Relaxed structures from a DFT study of CpH adsorbed on Al-terminated RuAl(100)

They can include metastable forms and reference structures, such as a clean host or a free molecule. Learned potentials proposed many of the starting structures, and made any amorphous part.

A slab (Al48C5H6Ru36), relaxed in rev-vdW-DF2 with the first 48 atoms held:
95
Lattice="10.7907 0 0 -4.1503 9.9606 0 0 0 25" pbc="T T F"
Al 0 0 6
Al 4.15 0.83 6
Al 8.3 1.66 6
Al 1.66 2.49 6
Al 5.81 3.32 6
Al -0.83 4.15 6
Al 3.32 4.98 6
Al 7.471 5.81 6
Al 0.83 6.64 6
Al 4.98 7.471 6
Al -1.66 8.3 6
Al 2.49 9.131 6
Ru 2.075 0.415 7.496
Ru 6.225 1.245 7.496
Ru -0.415 2.075 7.496
Ru 3.735 2.905 7.496
Ru 7.886 3.735 7.496
Ru 1.245 4.565 7.496
Ru 5.395 5.395 7.496
Ru -1.245 6.225 7.496
Ru 2.905 7.056 7.496
Ru 7.055 7.886 7.496
Ru 0.415 8.716 7.496
Ru 4.565 9.546 7.496
Al 0 0 8.993
Al 4.15 0.83 8.993
Al 8.3 1.66 8.993
Al 1.66 2.49 8.993
Al 5.81 3.32 8.993
Al -0.83 4.15 8.993
Al 3.32 4.98 8.993
Al 7.471 5.81 8.993
Al 0.83 6.64 8.993
Al 4.98 7.471 8.993
Al -1.66 8.3 8.993
Al 2.49 9.131 8.993
Ru 2.075 0.415 10.489
Ru 6.225 1.245 10.489
Ru -0.415 2.075 10.489
Ru 3.735 2.905 10.489
Ru 7.886 3.735 10.489
Ru 1.245 4.565 10.489
Ru 5.395 5.395 10.489
Ru -1.245 6.225 10.489
Ru 2.905 7.056 10.489
Ru 7.055 7.886 10.489
Ru 0.415 8.716 10.489
Ru 4.565 9.546 10.489
Al 0.007 0.006 11.97
Al 4.143 0.843 11.987
Al 8.293 1.656 11.969
Al 1.665 2.513 11.989
Al 5.799 3.312 11.976
Al -0.818 4.154 11.974
Al 3.316 4.961 11.99
Al 7.478 5.81 11.966
Al 0.834 6.628 11.987
Al 4.967 7.465 11.968
Al -1.668 8.304 11.963
Al 2.508 9.13 11.975
Ru 2.09 0.431 13.539
Ru 6.205 1.225 13.527
Ru -0.418 2.082 13.52
Ru 7.886 3.736 13.512
Ru 5.403 5.386 13.52
Ru -1.225 6.229 13.53
Ru 2.882 7.053 13.534
Ru 7.043 7.882 13.503
Ru 0.428 8.719 13.456
Ru 4.569 9.546 13.527
Ru 3.742 2.863 13.585
Ru 1.239 4.609 13.583
Al -1.655 8.306 14.736
Al 0.012 0 14.782
Al 8.282 1.655 14.774
Al 1.652 2.503 14.809
Al 5.82 3.296 14.8
Al -0.836 4.16 14.806
Al 3.328 4.98 14.801
Al 7.488 5.819 14.782
Al 4.964 7.464 14.774
Al 2.485 9.125 14.861
Al 4.169 0.713 15.047
Al 0.799 6.755 15.045
H -1.306 8.374 16.741
C 0.762 7.512 17.02
C 0.281 9.958 17.019
C 1.994 8.323 17.201
C 1.73 9.672 17.199
C -0.344 8.565 17.304
H 6.633 0.485 17.366
H 2.983 7.891 17.366
H 4.071 0.778 17.709
H 0.722 6.651 17.707
H -0.689 8.497 18.354

A slab (Al48C5H6Ru36), relaxed in rev-vdW-DF2 with the first 48 atoms held:
95
Lattice="10.7907 0 0 -4.1503 9.9606 0 0 0 25" pbc="T T F"
Al 0 0 6
Al 4.15 0.83 6
Al 8.3 1.66 6
Al 1.66 2.49 6
Al 5.81 3.32 6
Al -0.83 4.15 6
Al 3.32 4.98 6
Al 7.471 5.81 6
Al 0.83 6.64 6
Al 4.98 7.471 6
Al -1.66 8.3 6
Al 2.49 9.131 6
Ru 2.075 0.415 7.496
Ru 6.225 1.245 7.496
Ru -0.415 2.075 7.496
Ru 3.735 2.905 7.496
Ru 7.886 3.735 7.496
Ru 1.245 4.565 7.496
Ru 5.395 5.395 7.496
Ru -1.245 6.225 7.496
Ru 2.905 7.056 7.496
Ru 7.055 7.886 7.496
Ru 0.415 8.716 7.496
Ru 4.565 9.546 7.496
Al 0 0 8.993
Al 4.15 0.83 8.993
Al 8.3 1.66 8.993
Al 1.66 2.49 8.993
Al 5.81 3.32 8.993
Al -0.83 4.15 8.993
Al 3.32 4.98 8.993
Al 7.471 5.81 8.993
Al 0.83 6.64 8.993
Al 4.98 7.471 8.993
Al -1.66 8.3 8.993
Al 2.49 9.131 8.993
Ru 2.075 0.415 10.489
Ru 6.225 1.245 10.489
Ru -0.415 2.075 10.489
Ru 3.735 2.905 10.489
Ru 7.886 3.735 10.489
Ru 1.245 4.565 10.489
Ru 5.395 5.395 10.489
Ru -1.245 6.225 10.489
Ru 2.905 7.056 10.489
Ru 7.055 7.886 10.489
Ru 0.415 8.716 10.489
Ru 4.565 9.546 10.489
Al 0.006 0.008 11.974
Al 4.149 0.835 11.982
Al 8.308 1.667 11.973
Al 1.66 2.466 11.982
Al 5.805 3.32 11.982
Al -0.836 4.15 11.971
Al 3.342 4.99 11.982
Al 7.458 5.806 11.974
Al 0.829 6.646 11.971
Al 4.975 7.462 11.974
Al -1.661 8.314 11.974
Al 2.487 9.121 11.973
Ru 6.236 1.238 13.527
Ru -0.394 2.089 13.542
Ru 3.698 2.93 13.536
Ru 7.894 3.739 13.536
Ru 1.28 4.542 13.451
Ru -1.257 6.233 13.523
Ru 2.9 7.03 13.542
Ru 7.05 7.889 13.52
Ru 0.415 8.706 13.536
Ru 4.566 9.545 13.514
Ru 2.074 0.438 13.551
Ru 5.374 5.388 13.551
Al -0.001 0.01 14.794
Al 4.151 0.85 14.783
Al 8.324 1.666 14.793
Al 5.792 3.312 14.783
Al -0.769 4.176 14.791
Al 7.455 5.809 14.797
Al 0.83 6.574 14.792
Al 4.971 7.467 14.794
Al -1.665 8.315 14.797
Al 2.494 9.107 14.793
Al 1.646 2.515 15.049
Al 3.292 4.984 15.049
C 1.668 2.843 17.109
H 3.898 2.798 17.075
C 2.997 4.838 17.109
C 0.814 4.029 17.364
C 1.574 5.169 17.364
C 3.061 3.355 17.539
H -0.269 3.993 17.53
H 1.19 6.182 17.53
H 1.337 1.918 17.607
H 3.723 5.5 17.608
H 3.183 3.274 18.639

A slab (Al48C5H6Ru36), relaxed in rev-vdW-DF2 with the first 48 atoms held:
95
Lattice="10.7907 0 0 -4.1503 9.9606 0 0 0 25" pbc="T T F"
Al 0 0 6
Al 4.15 0.83 6
Al 8.3 1.66 6
Al 1.66 2.49 6
Al 5.81 3.32 6
Al -0.83 4.15 6
Al 3.32 4.98 6
Al 7.471 5.81 6
Al 0.83 6.64 6
Al 4.98 7.471 6
Al -1.66 8.3 6
Al 2.49 9.131 6
Ru 2.075 0.415 7.496
Ru 6.225 1.245 7.496
Ru -0.415 2.075 7.496
Ru 3.735 2.905 7.496
Ru 7.886 3.735 7.496
Ru 1.245 4.565 7.496
Ru 5.395 5.395 7.496
Ru -1.245 6.225 7.496
Ru 2.905 7.056 7.496
Ru 7.055 7.886 7.496
Ru 0.415 8.716 7.496
Ru 4.565 9.546 7.496
Al 0 0 8.993
Al 4.15 0.83 8.993
Al 8.3 1.66 8.993
Al 1.66 2.49 8.993
Al 5.81 3.32 8.993
Al -0.83 4.15 8.993
Al 3.32 4.98 8.993
Al 7.471 5.81 8.993
Al 0.83 6.64 8.993
Al 4.98 7.471 8.993
Al -1.66 8.3 8.993
Al 2.49 9.131 8.993
Ru 2.075 0.415 10.489
Ru 6.225 1.245 10.489
Ru -0.415 2.075 10.489
Ru 3.735 2.905 10.489
Ru 7.886 3.735 10.489
Ru 1.245 4.565 10.489
Ru 5.395 5.395 10.489
Ru -1.245 6.225 10.489
Ru 2.905 7.056 10.489
Ru 7.055 7.886 10.489
Ru 0.415 8.716 10.489
Ru 4.565 9.546 10.489
Al 0.011 0.004 11.983
Al 4.119 0.825 11.98
Al 8.348 1.665 11.974
Al 1.649 2.485 11.982
Al 5.797 3.365 11.974
Al -0.84 4.139 11.978
Al 3.32 4.992 11.983
Al 7.464 5.797 11.978
Al 0.837 6.645 11.973
Al 4.98 7.458 11.982
Al -1.658 8.309 11.973
Al 2.498 9.1 11.98
Ru 6.242 1.27 13.365
Ru 3.751 2.89 13.51
Ru 7.85 3.682 13.548
Ru 1.234 4.571 13.528
Ru -1.247 6.223 13.509
Ru 7.064 7.878 13.528
Ru 0.437 8.748 13.519
Ru 4.545 9.554 13.511
Ru 2.098 0.419 13.557
Ru -0.433 2.069 13.558
Ru 5.397 5.377 13.558
Ru 2.9 7.078 13.557
Al 1.674 2.494 14.792
Al -0.864 4.143 14.791
Al 3.319 4.967 14.787
Al 7.476 5.776 14.791
Al 0.821 6.673 14.79
Al 4.978 7.484 14.792
Al -1.627 8.305 14.79
Al 6.628 9.955 14.787
Al 4.227 0.847 14.997
Al 8.267 1.621 15.03
Al 5.787 3.275 15.03
Al 2.477 9.207 14.998
C 6.478 0.23 16.824
C 5.192 1.088 16.823
C 7.651 1.23 16.942
C 5.663 2.555 16.942
H 8.505 0.795 17.493
H 4.934 3.175 17.493
H 7.651 3.383 17.484
H 4.505 0.782 17.634
C 7.041 2.467 17.616
H 2.309 9.441 17.636
H 6.934 2.307 18.712
